Relaxed structures from a DFT study of CuO(dmap) adsorbed on Cu(111)

They can include metastable forms and reference structures, such as a clean host or a free molecule. Learned potentials proposed many of the starting structures, and made any amorphous part.

A slab (C5Cu65H12NO2), relaxed in rev-vdW-DF2 with the first 32 atoms held:
85
Lattice="10.2041 0 0 -5.102 8.837 0 0 0 25" pbc="T T F"
Cu 1.276 0.736 6
Cu 3.826 0.736 6
Cu 6.378 0.736 6
Cu 8.929 0.736 6
Cu 0 2.946 6
Cu 2.551 2.946 6
Cu 5.102 2.946 6
Cu 7.653 2.946 6
Cu -1.276 5.155 6
Cu 1.275 5.155 6
Cu 3.826 5.155 6
Cu 6.378 5.155 6
Cu -2.551 7.364 6
Cu 0 7.364 6
Cu 2.551 7.364 6
Cu 5.102 7.364 6
Cu 0 0 8.083
Cu 2.551 0 8.083
Cu 5.102 0 8.083
Cu 7.653 0 8.083
Cu -1.276 2.209 8.083
Cu 1.275 2.209 8.083
Cu 3.826 2.209 8.083
Cu 6.378 2.209 8.083
Cu -2.551 4.418 8.083
Cu 0 4.418 8.083
Cu 2.551 4.418 8.083
Cu 5.102 4.418 8.083
Cu -3.827 6.628 8.083
Cu -1.276 6.628 8.083
Cu 1.276 6.628 8.083
Cu 3.826 6.628 8.083
Cu 2.517 1.492 10.132
Cu 5.073 1.487 10.127
Cu 3.793 3.696 10.126
Cu -2.578 5.908 10.134
Cu 2.523 5.899 10.147
Cu 5.072 5.906 10.129
Cu -3.852 8.122 10.127
Cu -0.035 1.492 10.164
Cu 7.641 1.49 10.165
Cu -1.296 3.687 10.165
Cu 1.225 3.715 10.211
Cu 6.365 3.689 10.165
Cu -0.011 5.913 10.174
Cu -1.281 8.105 10.177
Cu 1.254 8.103 10.152
Cu 3.79 8.128 10.182
Cu 6.298 0.783 12.142
Cu 1.272 0.736 12.184
Cu 3.773 0.777 12.216
Cu 2.534 2.957 12.209
Cu 5.041 2.965 12.205
Cu 7.55 3.011 12.239
Cu 3.836 5.139 12.179
Cu -1.346 5.193 12.158
Cu 6.334 5.189 12.217
Cu -2.603 7.387 12.215
Cu 2.604 7.365 12.211
Cu 5.111 7.363 12.194
Cu 8.894 0.674 12.266
Cu 0.014 2.985 12.26
Cu 1.253 5.146 12.308
Cu -0.111 7.419 12.295
O 8.832 2.187 13.618
O 1.278 6.73 13.553
Cu 1.495 8.388 14.312
H 6.717 2.82 14.734
H 4.728 1.728 15.033
C 8.75 2.22 15.04
H 0.315 3.456 15.182
H -1.212 4.372 15.21
H 9.251 1.31 15.427
C 7.285 2.257 15.496
C -0.717 3.452 15.563
N 6.589 0.947 15.696
C 5.147 1.246 15.928
H 4.601 0.312 16.116
H 7.203 2.808 16.454
H -0.69 3.461 16.664
H 8.193 0.046 16.766
H 5.038 1.92 16.799
C 7.132 0.282 16.91
H 1.48 8.187 17.091
H 7.021 0.948 17.787

A slab (C5Cu65H12NO2), relaxed in rev-vdW-DF2 with the first 32 atoms held:
85
Lattice="10.2041 0 0 -5.102 8.837 0 0 0 25" pbc="T T F"
Cu 1.276 0.736 6
Cu 3.826 0.736 6
Cu 6.378 0.736 6
Cu 8.929 0.736 6
Cu 0 2.946 6
Cu 2.551 2.946 6
Cu 5.102 2.946 6
Cu 7.653 2.946 6
Cu -1.276 5.155 6
Cu 1.275 5.155 6
Cu 3.826 5.155 6
Cu 6.378 5.155 6
Cu -2.551 7.364 6
Cu 0 7.364 6
Cu 2.551 7.364 6
Cu 5.102 7.364 6
Cu 0 0 8.083
Cu 2.551 0 8.083
Cu 5.102 0 8.083
Cu 7.653 0 8.083
Cu -1.276 2.209 8.083
Cu 1.275 2.209 8.083
Cu 3.826 2.209 8.083
Cu 6.378 2.209 8.083
Cu -2.551 4.418 8.083
Cu 0 4.418 8.083
Cu 2.551 4.418 8.083
Cu 5.102 4.418 8.083
Cu -3.827 6.628 8.083
Cu -1.276 6.628 8.083
Cu 1.276 6.628 8.083
Cu 3.826 6.628 8.083
Cu -0.014 1.469 10.147
Cu 5.08 1.488 10.13
Cu -1.307 3.693 10.144
Cu 1.256 3.7 10.137
Cu 3.808 3.698 10.136
Cu 2.526 5.909 10.133
Cu 1.252 8.116 10.128
Cu 3.809 8.102 10.147
Cu 2.514 1.479 10.159
Cu 7.619 1.514 10.164
Cu 6.361 3.704 10.164
Cu -2.58 5.909 10.173
Cu -0.03 5.899 10.154
Cu 5.092 5.905 10.192
Cu -3.85 8.101 10.175
Cu -1.311 8.105 10.161
Cu 6.338 0.745 12.204
Cu 1.264 0.803 12.241
Cu 3.828 0.772 12.183
Cu 8.864 0.76 12.161
Cu 0.008 2.95 12.159
Cu 5.039 2.938 12.184
Cu 2.529 2.974 12.211
Cu -1.212 5.179 12.199
Cu 1.271 5.17 12.205
Cu 3.759 5.163 12.205
Cu -2.522 7.397 12.247
Cu -0.009 7.389 12.208
Cu 2.49 7.381 12.207
Cu 7.624 2.909 12.291
Cu 6.265 5.17 12.263
Cu 4.981 7.365 12.261
O -2.575 4.479 13.518
O -3.958 8.161 13.664
Cu -2.118 5.997 14.411
H -0.056 8.176 14.848
H 3.024 0.398 14.856
H 9.379 0.501 14.988
H 0.563 1.614 15.053
C -4.009 8.345 15.074
C 0.166 0.661 15.44
H 5.797 7.409 15.52
C -2.591 8.597 15.595
N -1.778 7.354 15.774
C -0.338 7.719 15.807
H 0.268 6.816 15.958
H 0.047 0.741 16.533
H 2.494 0.299 16.562
H -0.148 8.435 16.629
H -3.203 6.47 17.085
C -2.135 6.718 17.07
H -1.554 5.795 17.196
H -1.91 7.409 17.904

A slab (C5Cu65H12NO2), relaxed in rev-vdW-DF2 with the first 32 atoms held:
85
Lattice="10.2041 0 0 -5.102 8.837 0 0 0 25" pbc="T T F"
Cu 1.276 0.736 6
Cu 3.826 0.736 6
Cu 6.378 0.736 6
Cu 8.929 0.736 6
Cu 0 2.946 6
Cu 2.551 2.946 6
Cu 5.102 2.946 6
Cu 7.653 2.946 6
Cu -1.276 5.155 6
Cu 1.275 5.155 6
Cu 3.826 5.155 6
Cu 6.378 5.155 6
Cu -2.551 7.364 6
Cu 0 7.364 6
Cu 2.551 7.364 6
Cu 5.102 7.364 6
Cu 0 0 8.083
Cu 2.551 0 8.083
Cu 5.102 0 8.083
Cu 7.653 0 8.083
Cu -1.276 2.209 8.083
Cu 1.275 2.209 8.083
Cu 3.826 2.209 8.083
Cu 6.378 2.209 8.083
Cu -2.551 4.418 8.083
Cu 0 4.418 8.083
Cu 2.551 4.418 8.083
Cu 5.102 4.418 8.083
Cu -3.827 6.628 8.083
Cu -1.276 6.628 8.083
Cu 1.276 6.628 8.083
Cu 3.826 6.628 8.083
Cu -0.023 1.479 10.131
Cu 2.521 1.487 10.131
Cu 5.081 1.483 10.131
Cu 7.633 1.483 10.13
Cu -1.297 3.689 10.131
Cu 3.801 3.689 10.134
Cu -0.014 5.918 10.147
Cu 1.259 8.118 10.146
Cu 1.245 3.72 10.176
Cu 6.352 3.712 10.164
Cu -2.578 5.917 10.158
Cu 2.517 5.915 10.161
Cu 5.087 5.916 10.156
Cu -3.848 8.107 10.165
Cu -1.305 8.108 10.182
Cu 3.795 8.098 10.207
Cu -1.302 5.115 12.136
Cu 3.796 5.128 12.143
Cu 1.246 0.79 12.187
Cu 3.788 0.801 12.2
Cu 6.358 0.811 12.181
Cu 8.896 0.775 12.214
Cu -0.04 2.936 12.213
Cu 2.524 2.95 12.209
Cu 5.062 2.947 12.21
Cu 7.634 2.944 12.204
Cu 6.338 5.087 12.229
Cu 5.028 7.418 12.249
Cu -0.053 7.478 12.211
Cu 1.244 5.093 12.281
Cu -2.512 7.429 12.272
Cu 2.529 7.418 12.296
O -3.808 6.598 13.603
O 1.172 6.625 13.55
Cu -0.397 6.028 14.294
H 6.959 4.454 14.741
C 6.363 6.491 15.022
H -1.271 3.349 15.115
H 4.443 5.48 15.113
H 4.34 7.257 15.096
H -3.382 7.41 15.438
C 7.127 5.247 15.491
C 4.912 6.405 15.491
N -1.6 5.365 15.695
C -1.092 3.994 15.987
H -0.013 4.033 16.185
H 6.706 4.896 16.455
H 4.846 6.412 16.59
H -1.675 7.252 16.677
H -1.613 3.58 16.871
C -1.329 6.231 16.873
H -0.249 6.255 17.066
H -1.85 5.832 17.764

A slab (C5Cu65H12NO2), relaxed in rev-vdW-DF2 with the first 32 atoms held:
85
Lattice="10.2041 0 0 -5.102 8.837 0 0 0 25" pbc="T T F"
Cu 1.276 0.736 6
Cu 3.826 0.736 6
Cu 6.378 0.736 6
Cu 8.929 0.736 6
Cu 0 2.946 6
Cu 2.551 2.946 6
Cu 5.102 2.946 6
Cu 7.653 2.946 6
Cu -1.276 5.155 6
Cu 1.275 5.155 6
Cu 3.826 5.155 6
Cu 6.378 5.155 6
Cu -2.551 7.364 6
Cu 0 7.364 6
Cu 2.551 7.364 6
Cu 5.102 7.364 6
Cu 0 0 8.083
Cu 2.551 0 8.083
Cu 5.102 0 8.083
Cu 7.653 0 8.083
Cu -1.276 2.209 8.083
Cu 1.275 2.209 8.083
Cu 3.826 2.209 8.083
Cu 6.378 2.209 8.083
Cu -2.551 4.418 8.083
Cu 0 4.418 8.083
Cu 2.551 4.418 8.083
Cu 5.102 4.418 8.083
Cu -3.827 6.628 8.083
Cu -1.276 6.628 8.083
Cu 1.276 6.628 8.083
Cu 3.826 6.628 8.083
Cu 2.524 1.487 10.131
Cu -2.562 5.902 10.144
Cu -0.011 5.898 10.141
Cu 5.075 5.905 10.131
Cu -3.86 8.113 10.132
Cu -1.297 8.109 10.133
Cu 3.805 8.107 10.129
Cu -0.026 1.506 10.169
Cu 5.09 1.491 10.166
Cu 7.628 1.498 10.177
Cu -1.307 3.688 10.181
Cu 1.239 3.703 10.16
Cu 3.818 3.689 10.16
Cu 6.364 3.686 10.169
Cu 2.503 5.891 10.166
Cu 1.26 8.135 10.165
Cu 1.255 0.728 12.207
Cu 3.763 0.733 12.172
Cu 6.356 0.675 12.248
Cu 8.925 0.701 12.181
Cu 2.533 2.939 12.175
Cu 5.011 3.004 12.242
Cu 3.799 5.186 12.205
Cu 6.339 5.219 12.183
Cu -1.34 5.262 12.182
Cu -2.598 7.406 12.205
Cu -0.034 7.41 12.168
Cu 2.544 7.369 12.201
Cu 5.073 7.374 12.218
Cu -0.02 2.864 12.283
Cu 7.661 2.998 12.268
Cu 1.287 5.209 12.293
O -0.033 4.378 13.528
O 6.311 2.188 13.622
Cu -1.599 4.25 14.436
H 5.368 4.107 14.836
H 5.161 0.245 15.001
C 6.191 2.146 15.039
H 6.403 6.136 15.01
H 4.076 1.657 15.075
C 5.03 1.244 15.444
H 7.135 1.724 15.443
C 5.978 3.563 15.577
N 7.227 4.349 15.808
C 6.854 5.784 15.948
H -2.452 6.38 16.155
H 4.973 1.143 16.54
H 5.418 3.541 16.532
H 6.132 5.906 16.777
H 8.126 2.838 17.005
C 7.863 3.9 17.074
H -1.427 4.481 17.25
H 7.166 4.049 17.92

A slab (C5Cu65H12NO2), relaxed in rev-vdW-DF2 with the first 32 atoms held:
85
Lattice="10.2041 0 0 -5.102 8.837 0 0 0 25" pbc="T T F"
Cu 1.276 0.736 6
Cu 3.826 0.736 6
Cu 6.378 0.736 6
Cu 8.929 0.736 6
Cu 0 2.946 6
Cu 2.551 2.946 6
Cu 5.102 2.946 6
Cu 7.653 2.946 6
Cu -1.276 5.155 6
Cu 1.275 5.155 6
Cu 3.826 5.155 6
Cu 6.378 5.155 6
Cu -2.551 7.364 6
Cu 0 7.364 6
Cu 2.551 7.364 6
Cu 5.102 7.364 6
Cu 0 0 8.083
Cu 2.551 0 8.083
Cu 5.102 0 8.083
Cu 7.653 0 8.083
Cu -1.276 2.209 8.083
Cu 1.275 2.209 8.083
Cu 3.826 2.209 8.083
Cu 6.378 2.209 8.083
Cu -2.551 4.418 8.083
Cu 0 4.418 8.083
Cu 2.551 4.418 8.083
Cu 5.102 4.418 8.083
Cu -3.827 6.628 8.083
Cu -1.276 6.628 8.083
Cu 1.276 6.628 8.083
Cu 3.826 6.628 8.083
Cu 2.533 1.492 10.135
Cu 5.083 1.486 10.132
Cu 7.63 1.478 10.144
Cu -1.304 3.681 10.145
Cu 3.8 3.7 10.13
Cu -0.018 5.905 10.131
Cu 2.534 5.908 10.13
Cu 1.256 8.113 10.128
Cu -0.034 1.491 10.161
Cu 1.23 3.691 10.176
Cu 6.356 3.707 10.183
Cu -2.59 5.902 10.167
Cu 5.087 5.906 10.164
Cu -3.851 8.104 10.154
Cu -1.317 8.106 10.167
Cu 3.816 8.13 10.201
Cu 1.288 0.778 12.148
Cu -1.259 5.196 12.139
Cu 6.306 0.715 12.179
Cu 3.806 0.767 12.213
Cu 5.028 2.944 12.201
Cu 7.529 2.933 12.202
Cu 2.538 2.969 12.208
Cu 1.266 5.198 12.213
Cu 3.768 5.156 12.181
Cu -2.515 7.426 12.247
Cu -0.009 7.382 12.198
Cu 2.506 7.376 12.203
Cu 5.04 7.406 12.231
Cu 8.877 0.73 12.291
Cu 0.044 3.011 12.28
Cu 6.33 5.091 12.295
O -1.306 2.301 13.543
O -3.811 6.64 13.649
Cu -1.642 3.947 14.286
H -1.246 7.031 14.721
H 4.478 7.997 14.917
C -3.893 6.858 15.05
H 4.229 6.258 15.216
H -3.296 7.76 15.29
C 4.864 7.124 15.465
H 0.002 6.109 15.584
C -1.039 6.454 15.632
H 6.215 4.79 15.673
N -1.934 5.274 15.702
C 6.835 5.679 15.875
H -1.176 7.094 16.524
H 4.785 7.33 16.544
H -0.524 4.114 16.792
C -1.557 4.47 16.899
H 6.7 5.958 16.939
H 7.975 3.607 16.991
H -1.636 5.09 17.812
